Relaxed surfaces of Sr4Ba2C9 (C2/m)

Miller indices refer to the conventional cell with roughly a = 10.7 Å, b = 12.0 Å, c = 8.6 Å, beta = 95.9°. A slab's termination, or an adsorbate's site, needn't be the most stable one. Unless it was free, the lattice is the bulk crystal's, which may come from another functional.

A (001) slab with O added as an adsorbate (4 Ba, 18 C, 1 O and 8 Sr atoms), relaxed in r2SCAN with the first 15 atoms held:
31
Lattice="8.0397 0 0 -0.9252 7.9863 0 0 0 22.4892" pbc="T T F"
Ba 7.63 2.601 6.676
Ba 1.705 7.879 6.676
Sr 4.653 5.223 6.933
C 6.433 7.221 7.242
C 4.467 2.047 7.27
C 1.519 4.673 7.27
C 0.069 0.078 7.911
C 5.188 2.853 8.016
C 2.237 5.482 8.016
C 0.85 0.954 8.583
C 5.976 3.704 8.705
C 2.992 6.363 8.705
Sr 5.614 0.317 9.074
Sr 2.58 2.896 9.067
Sr -0.331 5.613 9.074
Sr 4.597 5.103 10.929
Sr 7.429 2.286 10.962
Sr 1.489 7.696 10.985
C 4.185 1.665 11.176
C 0.971 4.293 11.231
C 6.249 7.156 11.596
C 4.901 2.5 11.945
C 1.844 5.083 11.873
C 7.112 7.891 12.278
C 2.651 5.796 12.626
C 5.564 3.291 12.764
C 0.821 0.813 12.871
Sr 2.535 2.849 13.058
Ba 5.022 0.069 13.412
O 2.067 0.501 13.445
Ba -0.53 5.242 13.408

A (001) slab with O added as an adsorbate (4 Ba, 18 C, 1 O and 8 Sr atoms), relaxed in r2SCAN with the first 15 atoms held:
31
Lattice="8.0397 0 0 -0.9252 7.9863 0 0 0 22.4892" pbc="T T F"
Ba 7.63 2.601 6.676
Ba 1.705 7.879 6.676
Sr 4.653 5.223 6.933
C 6.433 7.221 7.242
C 4.467 2.047 7.27
C 1.519 4.673 7.27
C 0.069 0.078 7.911
C 5.188 2.853 8.016
C 2.237 5.482 8.016
C 0.85 0.954 8.583
C 5.976 3.704 8.705
C 2.992 6.363 8.705
Sr 5.614 0.317 9.074
Sr 2.58 2.896 9.067
Sr -0.331 5.613 9.074
Sr 4.653 5.098 10.91
Sr 1.452 7.803 10.892
Sr 7.335 2.279 10.962
C 1.04 4.152 11.045
C 4.17 1.647 11.322
C 6.289 7.106 11.465
C 1.779 5.002 11.687
C 4.88 2.535 12.059
C 7.064 7.958 12.187
C 2.472 5.805 12.562
C 5.555 3.378 12.809
C 0.724 0.801 12.851
Sr 2.52 2.938 13.167
Ba 4.325 7.955 13.332
Ba -0.346 5.483 13.418
O 2.308 5.396 13.932

A (001) slab with O added as an adsorbate (4 Ba, 18 C, 1 O and 8 Sr atoms), relaxed in r2SCAN with the first 15 atoms held:
31
Lattice="8.0397 0 0 -0.9252 7.9863 0 0 0 22.4892" pbc="T T F"
Ba 7.63 2.601 6.676
Ba 1.705 7.879 6.676
Sr 4.653 5.223 6.933
C 6.433 7.221 7.242
C 4.467 2.047 7.27
C 1.519 4.673 7.27
C 0.069 0.078 7.911
C 5.188 2.853 8.016
C 2.237 5.482 8.016
C 0.85 0.954 8.583
C 5.976 3.704 8.705
C 2.992 6.363 8.705
Sr 5.614 0.317 9.074
Sr 2.58 2.896 9.067
Sr -0.331 5.613 9.074
Sr 7.467 2.325 10.893
Sr 4.579 5.139 10.923
Sr 1.452 7.684 10.893
C 4.116 1.62 11.244
C 1.134 4.275 11.244
C 6.337 7.116 11.433
C 4.891 2.496 11.908
C 1.917 5.144 11.909
C 7.042 7.903 12.283
C 5.618 3.296 12.663
C 2.629 5.958 12.663
C 0.725 0.811 12.865
Sr 2.55 2.86 13.098
Ba 5.32 0.132 13.326
Ba -0.48 5.299 13.326
O 1.099 1.209 14.084

A (001) slab with O added as an adsorbate (4 Ba, 18 C, 1 O and 8 Sr atoms), relaxed in r2SCAN with the first 15 atoms held:
31
Lattice="8.0397 0 0 -0.9252 7.9863 0 0 0 22.4892" pbc="T T F"
Ba 7.63 2.601 6.676
Ba 1.705 7.879 6.676
Sr 4.653 5.223 6.933
C 6.433 7.221 7.242
C 4.467 2.047 7.27
C 1.519 4.673 7.27
C 0.069 0.078 7.911
C 5.188 2.853 8.016
C 2.237 5.482 8.016
C 0.85 0.954 8.583
C 5.976 3.704 8.705
C 2.992 6.363 8.705
Sr 5.614 0.317 9.074
Sr 2.58 2.896 9.067
Sr -0.331 5.613 9.074
Sr 7.437 2.29 10.915
Sr 1.47 7.73 10.914
Sr 4.575 5.104 11.021
C 1.069 4.278 11.219
C 4.081 1.668 11.263
C 6.339 7.077 11.484
C 1.858 5.095 11.862
C 4.913 2.472 11.958
C 7.105 7.953 12.195
C 2.565 5.974 12.623
C 5.676 3.223 12.714
C 0.745 0.828 12.832
Sr 2.618 2.848 13.161
Ba 4.404 7.982 13.322
Ba -0.566 5.339 13.356
O 3.581 5.456 13.467

A (001) slab (4 Ba, 18 C and 8 Sr atoms), relaxed in r2SCAN with the first 15 atoms held:
30
Lattice="8.0397 0 0 -0.9252 7.9863 0 0 0 22.4892" pbc="T T F"
Ba 7.63 2.601 6.676
Ba 1.705 7.879 6.676
Sr 4.653 5.223 6.933
C 6.433 7.221 7.242
C 4.467 2.047 7.27
C 1.519 4.673 7.27
C 0.069 0.078 7.911
C 5.188 2.853 8.016
C 2.237 5.482 8.016
C 0.85 0.954 8.583
C 5.976 3.704 8.705
C 2.992 6.363 8.705
Sr 5.614 0.317 9.074
Sr 2.58 2.896 9.067
Sr -0.331 5.613 9.074
Sr 7.442 2.37 10.918
Sr 4.534 5.093 10.923
Sr 1.496 7.669 10.917
C 4.122 1.623 11.283
C 1.134 4.283 11.283
C 6.262 7.034 11.411
C 4.875 2.505 11.972
C 1.923 5.133 11.972
C 7.043 7.91 12.083
C 5.591 3.315 12.719
C 2.645 5.938 12.718
C 0.681 0.766 12.751
Sr 2.462 2.766 13.055
Ba 5.405 0.108 13.315
Ba -0.518 5.387 13.314

A (001) slab with S added as an adsorbate (4 Ba, 18 C, 1 S and 8 Sr atoms), relaxed in r2SCAN with the first 15 atoms held:
31
Lattice="8.0397 0 0 -0.9252 7.9863 0 0 0 22.4892" pbc="T T F"
Ba 7.63 2.601 6.676
Ba 1.705 7.879 6.676
Sr 4.653 5.223 6.933
C 6.433 7.221 7.242
C 4.467 2.047 7.27
C 1.519 4.673 7.27
C 0.069 0.078 7.911
C 5.188 2.853 8.016
C 2.237 5.482 8.016
C 0.85 0.954 8.583
C 5.976 3.704 8.705
C 2.992 6.363 8.705
Sr 5.614 0.317 9.074
Sr 2.58 2.896 9.067
Sr -0.331 5.613 9.074
Sr 7.539 2.356 10.892
Sr 4.538 5.151 10.911
Sr 1.46 7.605 10.938
C 4.072 1.605 11.157
C 1.164 4.289 11.293
C 6.289 7.049 11.411
C 4.813 2.408 11.857
C 1.957 5.134 11.99
C 7.064 7.918 12.105
C 5.586 3.214 12.62
C 2.684 5.943 12.726
C 0.704 0.772 12.775
Sr 2.492 2.81 13.176
Ba 5.474 0.152 13.431
Ba -0.532 5.339 13.354
S 5.281 3.215 14.425

A (001) slab with S added as an adsorbate (4 Ba, 18 C, 1 S and 8 Sr atoms), relaxed in r2SCAN with the first 15 atoms held:
31
Lattice="8.0397 0 0 -0.9252 7.9863 0 0 0 22.4892" pbc="T T F"
Ba 7.63 2.601 6.676
Ba 1.705 7.879 6.676
Sr 4.653 5.223 6.933
C 6.433 7.221 7.242
C 4.467 2.047 7.27
C 1.519 4.673 7.27
C 0.069 0.078 7.911
C 5.188 2.853 8.016
C 2.237 5.482 8.016
C 0.85 0.954 8.583
C 5.976 3.704 8.705
C 2.992 6.363 8.705
Sr 5.614 0.317 9.074
Sr 2.58 2.896 9.067
Sr -0.331 5.613 9.074
Sr 7.437 2.46 10.896
Sr 4.474 5.017 10.938
Sr 1.593 7.666 10.9
C 6.211 6.971 11.218
C 4.14 1.658 11.313
C 1.172 4.302 11.316
C 6.944 7.792 11.913
C 4.903 2.525 12.019
C 1.95 5.157 12.022
C 0.604 0.667 12.606
C 5.642 3.323 12.757
C 2.66 5.981 12.758
Sr 2.415 2.707 13.107
Ba 5.479 0.197 13.428
Ba -0.434 5.465 13.425
S 0.587 0.662 14.432

A (001) slab (4 Ba, 18 C and 8 Sr atoms), relaxed in HSE06+D4 with the first 15 atoms held:
30
Lattice="8.0397 0 0 -0.9252 7.9863 0 0 0 22.4892" pbc="T T F"
Ba 7.63 2.601 6.676
Ba 1.705 7.879 6.676
Sr 4.653 5.223 6.933
C 6.433 7.221 7.242
C 4.467 2.047 7.27
C 1.519 4.673 7.27
C 0.069 0.078 7.911
C 5.188 2.853 8.016
C 2.237 5.482 8.016
C 0.85 0.954 8.583
C 5.976 3.704 8.705
C 2.992 6.363 8.705
Sr 5.614 0.317 9.074
Sr 2.58 2.896 9.067
Sr -0.331 5.613 9.074
Sr 7.457 2.386 10.875
Sr 4.543 5.1 10.885
Sr 1.512 7.682 10.875
C 4.122 1.624 11.252
C 1.139 4.282 11.252
C 6.263 7.03 11.37
C 4.881 2.509 11.929
C 1.931 5.138 11.929
C 7.048 7.911 12.028
C 0.683 0.767 12.688
C 5.6 3.317 12.664
C 2.65 5.945 12.664
Sr 2.461 2.762 12.993
Ba 5.417 0.117 13.24
Ba -0.507 5.394 13.24

A (001) slab with O added as an adsorbate (4 Ba, 18 C, 1 O and 8 Sr atoms), relaxed in HSE06+D4 with the first 15 atoms held:
31
Lattice="8.0397 0 0 -0.9252 7.9863 0 0 0 22.4892" pbc="T T F"
Ba 7.63 2.601 6.676
Ba 1.705 7.879 6.676
Sr 4.653 5.223 6.933
C 6.433 7.221 7.242
C 4.467 2.047 7.27
C 1.519 4.673 7.27
C 0.069 0.078 7.911
C 5.188 2.853 8.016
C 2.237 5.482 8.016
C 0.85 0.954 8.583
C 5.976 3.704 8.705
C 2.992 6.363 8.705
Sr 5.614 0.317 9.074
Sr 2.58 2.896 9.067
Sr -0.331 5.613 9.074
Sr 7.36 2.301 10.9
Sr 4.647 5.117 10.888
Sr 1.475 7.795 10.877
C 1.054 4.171 11.006
C 4.168 1.646 11.275
C 6.29 7.106 11.418
C 1.788 5.007 11.664
C 4.886 2.541 11.989
C 7.069 7.965 12.121
C 2.461 5.778 12.58
C 5.574 3.368 12.733
C 0.714 0.818 12.778
Sr 2.515 2.924 13.106
Ba 5.329 0.056 13.258
Ba -0.359 5.461 13.341
O 2.237 5.309 13.907

A (001) slab with O added as an adsorbate (4 Ba, 18 C, 1 O and 8 Sr atoms), relaxed in HSE06+D4 with the first 15 atoms held:
31
Lattice="8.0397 0 0 -0.9252 7.9863 0 0 0 22.4892" pbc="T T F"
Ba 7.63 2.601 6.676
Ba 1.705 7.879 6.676
Sr 4.653 5.223 6.933
C 6.433 7.221 7.242
C 4.467 2.047 7.27
C 1.519 4.673 7.27
C 0.069 0.078 7.911
C 5.188 2.853 8.016
C 2.237 5.482 8.016
C 0.85 0.954 8.583
C 5.976 3.704 8.705
C 2.992 6.363 8.705
Sr 5.614 0.317 9.074
Sr 2.58 2.896 9.067
Sr -0.331 5.613 9.074
Sr 7.445 2.352 10.892
Sr 4.566 5.089 10.882
Sr 1.5 7.702 10.966
C 4.183 1.658 11.176
C 1.018 4.321 11.219
C 6.236 7.11 11.474
C 4.909 2.513 11.915
C 1.885 5.109 11.879
C 7.054 7.899 12.135
C 2.679 5.83 12.624
C 0.737 0.835 12.73
C 5.592 3.311 12.697
Sr 2.503 2.797 12.99
Ba 5.177 0.095 13.313
Ba -0.504 5.27 13.325
O 1.904 0.512 13.415
